Relaxed structures: R-3m PtCoO2(11-20) on P42/mnm ZnSb2O6(100)

3 cells of PtCoO2(11-20) on 2 of ZnSb2O6(100), with [1-100] along [010]; the film is strained by +4.4% and −4.3% in the plane and +0.5% along its normal. The learned potential PET-MAD placed the film on the substrate, for up to three pairs of terminations. DFT then relaxed up to 6 Å on each side of the interface, with the rest of the substrate held and the rest of the film rigid, and the same atoms of each slab alone.

The interface (27 Co, 150 O, 27 Pt, 32 Sb and 16 Zn atoms), relaxed in r2SCAN+rVV10:
252
Lattice="4.6675 0 0 0 18.598 0 0 0 44.8" pbc="T T F"
O 2.943 2.947 6.741
O 2.948 6.352 6.742
O 2.943 12.246 6.741
O 2.948 15.651 6.742
O 3.112 0 6.903
O 3.112 9.299 6.903
Zn 2.572 4.65 7.58
Zn 2.572 13.949 7.58
Sb 2.387 1.566 7.89
Sb 2.388 7.731 7.89
Sb 2.387 10.865 7.89
Sb 2.388 17.03 7.89
O 1.287 0 8.605
O 1.287 9.299 8.605
O 1.242 3.003 8.684
O 1.242 6.295 8.682
O 1.242 12.302 8.684
O 1.242 15.594 8.682
O 3.711 4.65 9.308
O 3.711 13.949 9.308
O 3.666 1.577 9.354
O 3.665 7.724 9.355
O 3.666 10.876 9.354
O 3.665 17.023 9.355
Zn 0.031 0.002 10.242
Sb 4.65 3.098 10.189
Sb 4.65 6.203 10.188
Zn 0.031 9.3 10.242
Sb 4.65 12.397 10.189
Sb 4.65 15.502 10.188
O 0.945 1.612 11.111
O 0.886 4.651 11.06
O 0.945 7.689 11.111
O 0.945 10.911 11.111
O 0.886 13.95 11.06
O 0.945 16.988 11.111
O 3.271 3.051 11.623
O 3.272 6.248 11.624
O 3.271 12.35 11.623
O 3.272 15.547 11.624
O 3.228 0.001 11.666
O 3.228 9.3 11.666
Sb 2.334 1.559 12.541
Zn 2.334 4.65 12.541
Sb 2.334 7.74 12.541
Sb 2.334 10.858 12.541
Zn 2.334 13.948 12.541
Sb 2.334 17.039 12.541
O 1.449 0 13.426
O 1.449 9.299 13.426
O 1.404 3.04 13.471
O 1.404 6.259 13.471
O 1.404 12.339 13.471
O 1.404 15.558 13.471
O 3.737 1.609 13.945
O 3.737 7.689 13.945
O 3.737 10.909 13.945
O 3.737 16.988 13.945
O 3.783 4.65 13.99
O 3.783 13.948 13.99
Zn 0 0 14.875
Sb 0 3.091 14.875
Sb 0 6.208 14.875
Zn 0 9.299 14.875
Sb 0 12.39 14.875
Sb 0 15.507 14.875
O 0.93 1.609 15.805
O 0.885 4.65 15.759
O 0.93 7.689 15.805
O 0.93 10.909 15.805
O 0.885 13.948 15.759
O 0.93 16.988 15.805
O 3.218 0 16.324
O 3.264 3.04 16.279
O 3.264 6.259 16.279
O 3.218 9.299 16.324
O 3.264 12.339 16.279
O 3.264 15.558 16.279
Sb 2.334 1.559 17.209
Zn 2.334 4.65 17.209
Sb 2.334 7.74 17.209
Sb 2.334 10.858 17.209
Zn 2.334 13.948 17.209
Sb 2.334 17.039 17.209
O 1.449 0 18.093
O 1.404 3.04 18.139
O 1.404 6.259 18.139
O 1.449 9.299 18.093
O 1.404 12.339 18.139
O 1.404 15.558 18.139
O 3.737 1.609 18.612
O 3.737 7.689 18.612
O 3.737 10.909 18.612
O 3.737 16.988 18.612
O 3.783 4.65 18.658
O 3.783 13.948 18.658
Zn 0 0 19.542
Sb 0 3.091 19.542
Sb 0 6.208 19.542
Zn 0 9.299 19.542
Sb 0 12.39 19.542
Sb 0 15.507 19.542
O 0.893 4.649 20.43
O 0.868 16.998 20.449
O 0.89 1.63 20.513
O 0.974 7.692 20.457
O 0.938 10.919 20.49
O 0.857 13.958 20.468
O 3.151 15.535 20.822
O 3.119 0.085 20.863
O 3.244 3.07 20.969
O 3.321 6.249 20.971
O 3.273 9.332 21.032
O 3.271 12.335 20.982
Sb 2.318 17.093 21.736
Sb 2.416 7.75 21.849
Sb 2.306 1.597 21.922
Zn 2.389 4.608 21.941
Sb 2.315 10.875 21.925
Zn 2.34 13.959 21.892
O 1.476 6.259 22.707
O 1.453 9.246 22.746
O 3.963 17.075 22.752
O 1.492 18.568 22.761
O 1.369 3.017 22.923
O 1.38 12.347 22.883
O 1.562 15.691 22.962
O 3.689 1.618 23.321
O 3.803 14.063 23.291
O 3.719 7.595 23.401
O 3.655 10.857 23.38
O 3.886 4.685 23.472
Sb 4.535 15.685 23.992
Zn 4.492 18.592 24.006
Sb 0.285 6.09 24.187
Zn 4.648 9.179 24.16
Sb 4.662 12.282 24.366
Sb 0.071 3.011 24.523
O 1.463 4.693 25.015
O 0.96 1.197 25.061
O 0.914 10.641 25.088
O 3.866 17.138 25.192
O 0.772 7.54 25.335
O 0.505 15.054 25.675
Co 2.583 4.107 26.613
O 4.124 5.232 26.726
O 1.108 2.982 26.83
Co 1.209 10.285 26.811
Co 4.419 16.37 26.765
O 1.259 17.526 26.837
O 4.267 9.255 26.86
O 2.739 11.369 26.85
O 2.874 15.361 26.927
Pt 1.181 0.957 26.983
Pt 4.204 7.274 26.989
Pt 2.78 13.38 26.983
O 3.415 3.11 28.087
Co 0.306 4.129 28.078
O 1.888 5.148 28.13
Pt 3.502 0.999 28.189
Pt 1.93 7.208 28.243
Co 3.516 10.318 28.174
O 0.435 11.317 28.192
Pt 0.446 13.384 28.236
Co 2.033 16.485 28.15
O 3.591 17.525 28.16
O 1.948 9.283 28.256
O 0.459 15.447 28.268
Co 2.673 4.117 29.533
Pt 1.162 1.006 29.616
O 1.094 3.089 29.557
O 4.256 5.146 29.575
O 4.267 9.272 29.637
Co 1.174 10.31 29.623
O 2.752 11.35 29.635
O 2.75 15.473 29.642
Co 4.322 16.51 29.602
O 1.23 17.543 29.599
Pt 4.259 7.205 29.656
Pt 2.749 13.407 29.682
Pt 3.491 1.021 31.02
O 3.448 3.088 30.987
Co 0.363 4.113 30.983
O 1.946 5.138 30.999
Pt 1.924 7.205 31.03
O 1.922 9.275 31.035
Co 3.5 10.312 31.019
O 0.404 11.351 31.028
Pt 0.394 13.415 31.04
O 0.384 15.481 31.033
Co 1.96 16.516 31.011
O 3.534 17.554 31.013
Pt 1.157 1.016 32.43
O 1.137 3.098 32.43
Co 2.715 4.115 32.429
O 4.293 5.133 32.428
Pt 4.269 7.215 32.43
O 4.248 9.297 32.43
Co 1.159 10.315 32.429
O 2.738 11.332 32.428
Pt 2.713 13.415 32.43
O 2.692 15.497 32.43
Co 4.271 16.514 32.429
O 1.182 17.532 32.428
Pt 3.491 1.017 33.807
O 3.471 3.094 33.837
Co 0.381 4.117 33.842
O 1.96 5.14 33.835
Pt 1.935 7.216 33.807
O 1.916 9.294 33.837
Co 3.493 10.316 33.842
O 0.404 11.34 33.835
Pt 0.379 13.415 33.807
O 0.36 15.493 33.837
Co 1.937 16.515 33.842
O 3.516 17.539 33.835
Pt 1.158 1.019 35.19
O 1.137 3.095 35.248
Co 2.716 4.119 35.243
O 4.295 5.144 35.245
Pt 4.27 7.218 35.19
O 4.248 9.294 35.248
Co 1.16 10.318 35.243
O 2.739 11.344 35.245
Pt 2.714 13.418 35.19
O 2.692 15.493 35.248
Co 4.271 16.517 35.243
O 1.183 17.543 35.245
Pt 3.493 1.021 36.632
Pt 1.937 7.22 36.632
Pt 0.381 13.419 36.632
O 3.499 3.083 36.666
Co 0.381 4.121 36.717
O 1.933 5.157 36.664
O 1.943 9.282 36.666
Co 3.493 10.32 36.717
O 0.377 11.357 36.664
O 0.387 15.482 36.666
Co 1.937 16.52 36.717
O 3.489 17.556 36.664
Pt 1.162 1.021 37.876
Pt 4.274 7.22 37.876
Pt 2.718 13.419 37.876
O 1.21 3.018 38.037
Co 2.717 4.123 38.006
O 4.224 5.222 38.039
O 4.321 9.217 38.037
Co 1.161 10.322 38.006
O 2.668 11.422 38.039
O 2.765 15.417 38.037
Co 4.273 16.521 38.006
O 1.112 17.621 38.039

The strained slab of R-3m PtCoO2(11-20) alone (27 Co, 54 O and 27 Pt atoms), relaxed in r2SCAN+rVV10:
108
Lattice="4.6675 0 0 0 18.598 0 0 0 25.6" pbc="T T F"
O 1.155 3.045 7.171
Co 2.675 4.127 7.228
O 4.196 5.207 7.171
O 4.268 9.243 7.173
Co 1.119 10.325 7.23
O 2.638 11.407 7.174
O 2.712 15.443 7.174
Co 4.231 16.525 7.23
O 1.082 17.607 7.173
Pt 1.117 1.027 7.333
Pt 4.231 7.225 7.333
Pt 2.674 13.425 7.332
Pt 3.451 1.027 8.542
Co 0.341 4.126 8.5
Pt 1.898 7.226 8.542
Co 3.453 10.325 8.499
Pt 0.341 13.425 8.542
Co 1.897 16.525 8.499
O 3.448 3.089 8.554
O 1.901 5.164 8.554
O 1.892 9.287 8.554
O 0.344 11.364 8.554
O 0.337 15.487 8.554
O 3.457 17.564 8.554
Pt 1.118 1.027 10.042
O 1.099 3.091 9.985
Co 2.675 4.126 9.976
O 4.251 5.161 9.985
Pt 4.231 7.226 10.042
O 4.211 9.29 9.985
Co 1.119 10.326 9.976
O 2.695 11.361 9.984
Pt 2.674 13.425 10.042
O 2.655 15.49 9.984
Co 4.231 16.525 9.976
O 1.139 17.56 9.984
Pt 3.452 1.027 11.383
O 3.431 3.092 11.386
Co 0.341 4.127 11.38
O 1.919 5.16 11.385
Pt 1.897 7.226 11.383
O 1.875 9.292 11.386
Co 3.453 10.326 11.38
O 0.363 11.359 11.385
Pt 0.341 13.425 11.383
O 0.319 15.491 11.386
Co 1.897 16.525 11.38
O 3.475 17.559 11.385
Pt 1.117 1.028 12.804
O 1.097 3.11 12.805
Co 2.676 4.127 12.803
O 4.254 5.145 12.803
Pt 4.229 7.227 12.804
O 4.209 9.309 12.805
Co 1.12 10.326 12.803
O 2.698 11.344 12.803
Pt 2.673 13.426 12.804
O 2.653 15.508 12.805
Co 4.231 16.526 12.803
O 1.142 17.543 12.803
Pt 3.451 1.028 14.181
O 3.432 3.106 14.212
Co 0.342 4.128 14.217
O 1.92 5.152 14.209
Pt 1.895 7.228 14.181
O 1.876 9.305 14.212
Co 3.453 10.328 14.217
O 0.364 11.351 14.209
Pt 0.34 13.427 14.181
O 0.32 15.505 14.212
Co 1.897 16.527 14.217
O 3.476 17.551 14.209
Pt 1.118 1.031 15.564
O 1.097 3.106 15.622
Co 2.676 4.13 15.617
O 4.255 5.156 15.62
Pt 4.23 7.23 15.564
O 4.208 9.306 15.622
Co 1.12 10.33 15.617
O 2.699 11.355 15.62
Pt 2.674 13.43 15.564
O 2.653 15.505 15.622
Co 4.231 16.529 15.617
O 1.144 17.555 15.62
Pt 3.453 1.032 17.007
O 3.459 3.095 17.04
O 1.893 5.169 17.038
Pt 1.897 7.232 17.007
O 1.903 9.294 17.04
O 0.338 11.368 17.038
Pt 0.341 13.431 17.007
O 0.347 15.493 17.04
O 3.449 17.568 17.038
Co 0.341 4.132 17.091
Co 3.453 10.332 17.091
Co 1.897 16.531 17.091
Pt 1.122 1.032 18.251
Pt 4.234 7.232 18.251
Pt 2.678 13.431 18.251
O 1.17 3.03 18.412
Co 2.677 4.134 18.381
O 4.184 5.234 18.413
O 4.282 9.229 18.412
Co 1.121 10.334 18.381
O 2.628 11.433 18.413
O 2.726 15.428 18.412
Co 4.233 16.533 18.381
O 1.072 17.633 18.413
